Relaxed structures: LaMnNP

In LaMnNP, one La atom in 8 was replaced by Y, Ba or Hf. All runs used one cell of 32 atoms, in which the atoms and the lattice relaxed.

LaMnNP (P4/nmm), spin-polarized, relaxed in HSE06 (doubtful):
{"group": "P4/nmm", "origin": 2, "cell": {"a": 3.769, "c": 8.366}, "sites": [["La", "2c", 0.25, 0.25, 0.335], ["Mn", "2a", 0.25, 0.75, 0], ["N", "2c", 0.25, 0.25, 0.6354], ["P", "2c", 0.25, 0.25, 0.8409]]}

LaMnNP (P4/nmm), spin-polarized, relaxed in HISS (doubtful):
{"group": "P4/nmm", "origin": 2, "cell": {"a": 3.764, "c": 8.385}, "sites": [["La", "2c", 0.25, 0.25, 0.335], ["Mn", "2a", 0.25, 0.75, 0], ["N", "2c", 0.25, 0.25, 0.6357], ["P", "2c", 0.25, 0.25, 0.8392]]}

Y substituting for La in LaMnNP (P4/nmm), 1 in 8, spin-polarized, relaxed in PBEsol:
{"group": "I4mm", "cell": {"a": 7.498, "c": 16.312}, "sites": [["La", "2a", 0, 0, 0.6669], ["La", "4b", 0, 0.5, 0.1674], ["La", "8c", 0.2488, 0.2488, 0.3325], ["Mn", "8d", 0, 0.2478, 0.9997], ["Mn", "8d", 0, 0.2494, 0.5009], ["N", "2a", 0, 0, 0.3162], ["N", "2a", 0, 0, 0.8172], ["N", "4b", 0, 0.5, 0.3192], ["N", "8c", 0.2411, 0.2411, 0.1814], ["P", "2a", 0, 0, 0.4232], ["P", "2a", 0, 0, 0.9229], ["P", "4b", 0, 0.5, 0.4251], ["P", "8c", 0.2472, 0.2472, 0.0759], ["Y", "2a", 0, 0, 0.1687]]}

Y substituting for La in LaMnNP (P4/nmm), 1 in 8, spin-polarized, relaxed in r2SCAN (doubtful):
{"group": "I4mm", "cell": {"a": 7.537, "c": 16.652}, "sites": [["La", "2a", 0, 0, 0.6671], ["La", "4b", 0, 0.5, 0.168], ["La", "8c", 0.2488, 0.2488, 0.332], ["Mn", "8d", 0, 0.2485, 0.9997], ["Mn", "8d", 0, 0.2498, 0.5009], ["N", "2a", 0, 0, 0.3157], ["N", "2a", 0, 0, 0.8166], ["N", "4b", 0, 0.5, 0.3185], ["N", "8c", 0.2407, 0.2407, 0.1821], ["P", "2a", 0, 0, 0.421], ["P", "2a", 0, 0, 0.9205], ["P", "4b", 0, 0.5, 0.4223], ["P", "8c", 0.2465, 0.2465, 0.0785], ["Y", "2a", 0, 0, 0.1687]]}

Y substituting for La in LaMnNP (P4/nmm), 1 in 8, spin-polarized, relaxed in HSE06 (doubtful):
{"group": "I4mm", "cell": {"a": 7.503, "c": 16.675}, "sites": [["La", "2a", 0, 0, 0.6668], ["La", "4b", 0, 0.5, 0.1679], ["La", "8c", 0.249, 0.249, 0.3322], ["Mn", "8d", 0, 0.2487, 0.9996], ["Mn", "8d", 0, 0.2501, 0.5009], ["N", "2a", 0, 0, 0.3153], ["N", "2a", 0, 0, 0.8161], ["N", "4b", 0, 0.5, 0.3177], ["N", "8c", 0.2406, 0.2406, 0.1826], ["P", "2a", 0, 0, 0.4196], ["P", "2a", 0, 0, 0.9192], ["P", "4b", 0, 0.5, 0.4207], ["P", "8c", 0.2463, 0.2463, 0.0799], ["Y", "2a", 0, 0, 0.1695]]}

Ba substituting for La in LaMnNP (P4/nmm), 1 in 8, spin-polarized, relaxed in PBEsol:
{"group": "I4mm", "cell": {"a": 7.557, "c": 16.472}, "sites": [["Ba", "2a", 0, 0, 0.1686], ["La", "2a", 0, 0, 0.6666], ["La", "4b", 0, 0.5, 0.1672], ["La", "8c", 0.2499, 0.2499, 0.8323], ["Mn", "8d", 0, 0.2516, 0.4995], ["Mn", "8d", 0, 0.2519, 0.9997], ["N", "2a", 0, 0, 0.3248], ["N", "2a", 0, 0, 0.8204], ["N", "4b", 0, 0.5, 0.3184], ["N", "8c", 0.2405, 0.2405, 0.6801], ["P", "2a", 0, 0, 0.4274], ["P", "2a", 0, 0, 0.9253], ["P", "4b", 0, 0.5, 0.4235], ["P", "8c", 0.2478, 0.2478, 0.5755]]}

Ba substituting for La in LaMnNP (P4/nmm), 1 in 8, spin-polarized, relaxed in r2SCAN:
{"group": "I4mm", "cell": {"a": 7.606, "c": 16.805}, "sites": [["Ba", "2a", 0, 0, 0.1694], ["La", "2a", 0, 0, 0.6675], ["La", "4b", 0, 0.5, 0.1676], ["La", "8c", 0.2497, 0.2497, 0.832], ["Mn", "8d", 0, 0.2509, 0.4994], ["Mn", "8d", 0, 0.2518, 0.9998], ["N", "2a", 0, 0, 0.3243], ["N", "2a", 0, 0, 0.8201], ["N", "4b", 0, 0.5, 0.3179], ["N", "8c", 0.2401, 0.2401, 0.6805], ["P", "2a", 0, 0, 0.4248], ["P", "2a", 0, 0, 0.9232], ["P", "4b", 0, 0.5, 0.4213], ["P", "8c", 0.2473, 0.2473, 0.5777]]}

Hf substituting for La in LaMnNP (P4/nmm), 1 in 8, spin-polarized, relaxed in PBEsol:
{"group": "I4mm", "cell": {"a": 7.489, "c": 16.138}, "sites": [["Hf", "2a", 0, 0, 0.1749], ["La", "2a", 0, 0, 0.6653], ["La", "4b", 0, 0.5, 0.1671], ["La", "8c", 0.2484, 0.2484, 0.3332], ["Mn", "8d", 0, 0.2455, 0.9987], ["Mn", "8d", 0, 0.2493, 0.5024], ["N", "2a", 0, 0, 0.3106], ["N", "2a", 0, 0, 0.8151], ["N", "4b", 0, 0.5, 0.3196], ["N", "8c", 0.2248, 0.2248, 0.1813], ["P", "2a", 0, 0, 0.4241], ["P", "2a", 0, 0, 0.9219], ["P", "4b", 0, 0.5, 0.4266], ["P", "8c", 0.244, 0.244, 0.0749]]}

Hf substituting for La in LaMnNP (P4/nmm), 1 in 8, spin-polarized, relaxed in r2SCAN (doubtful):
{"group": "I4mm", "cell": {"a": 7.512, "c": 16.593}, "sites": [["Hf", "2a", 0, 0, 0.182], ["La", "2a", 0, 0, 0.6654], ["La", "4b", 0, 0.5, 0.1681], ["La", "8c", 0.2497, 0.2497, 0.3326], ["Mn", "8d", 0, 0.2482, 0.9978], ["Mn", "8d", 0, 0.2501, 0.5022], ["N", "2a", 0, 0, 0.3088], ["N", "2a", 0, 0, 0.8143], ["N", "4b", 0, 0.5, 0.3179], ["N", "8c", 0.2218, 0.2218, 0.1822], ["P", "2a", 0, 0, 0.4208], ["P", "2a", 0, 0, 0.9191], ["P", "4b", 0, 0.5, 0.4219], ["P", "8c", 0.2402, 0.2402, 0.0786]]}

Hf substituting for La in LaMnNP (P4/nmm), 1 in 8, spin-polarized, relaxed in HSE06 (doubtful):
{"group": "I4mm", "cell": {"a": 7.479, "c": 16.611}, "sites": [["Hf", "2a", 0, 0, 0.1818], ["La", "2a", 0, 0, 0.6652], ["La", "4b", 0, 0.5, 0.1681], ["La", "8c", 0.2499, 0.2499, 0.3328], ["Mn", "8d", 0, 0.2486, 0.998], ["Mn", "8d", 0, 0.2505, 0.502], ["N", "2a", 0, 0, 0.3089], ["N", "2a", 0, 0, 0.8141], ["N", "4b", 0, 0.5, 0.3172], ["N", "8c", 0.2219, 0.2219, 0.1828], ["P", "2a", 0, 0, 0.4185], ["P", "2a", 0, 0, 0.9182], ["P", "4b", 0, 0.5, 0.4201], ["P", "8c", 0.2399, 0.2399, 0.08]]}

Hf substituting for La in LaMnNP (P4/nmm), 1 in 8, spin-polarized, relaxed in HISS (doubtful):
{"group": "I4mm", "cell": {"a": 7.766, "c": 17.114}, "sites": [["Hf", "2a", 0, 0, 0.1926], ["La", "2a", 0, 0, 0.664], ["La", "4b", 0, 0.5, 0.1708], ["La", "8c", 0.2496, 0.2496, 0.8296], ["Mn", "8d", 0, 0.2469, 0.998], ["Mn", "8d", 0, 0.2534, 0.5016], ["N", "2a", 0, 0, 0.3093], ["N", "2a", 0, 0, 0.8041], ["N", "4b", 0, 0.5, 0.3107], ["N", "8c", 0.2108, 0.2108, 0.1883], ["P", "2a", 0, 0, 0.4122], ["P", "2a", 0, 0, 0.906], ["P", "4b", 0, 0.5, 0.411], ["P", "8c", 0.2419, 0.2419, 0.0892]]}
